Relaxed structures: Rb2Au2Ti2PN3

In Rb2Au2Ti2PN3, every Ti atom was replaced by Zr or Hf. Each began in the structure of Rb2Au2Ti2PN3, and the atoms and the lattice relaxed within its symmetry.

Rb2Au2Ti2PN3 (Fmm2), unstable to distortion according to a learned potential, relaxed in PBEsol (VASP):
{"group": "Fmm2", "cell": {"a": 6.513, "b": 8.788, "c": 16.477}, "sites": [["Au", "8d", 0.2471, 0, 0.5437], ["N", "4a", 0, 0, 0.4599], ["N", "8b", 0.25, 0.25, 0.4027], ["P", "4a", 0, 0, 0.1342], ["Rb", "8d", 0.2436, 0, 0.7996], ["Ti", "8c", 0, 0.2184, 0.457]]}

Rb2Au2Zr2PN3 (Fmm2), held on the lattice of Rb2Au2Ti2PN3, relaxed in PBEsol (VASP):
{"group": "Fmm2", "cell": {"a": 6.513, "b": 8.787, "c": 16.478}, "sites": [["Au", "8d", 0.2434, 0, 0.5494], ["N", "4a", 0, 0, 0.4667], ["N", "8b", 0.25, 0.25, 0.3922], ["P", "4a", 0, 0, 0.1378], ["Rb", "8d", 0.2428, 0, 0.795], ["Zr", "8c", 0, 0.2351, 0.4611]]}
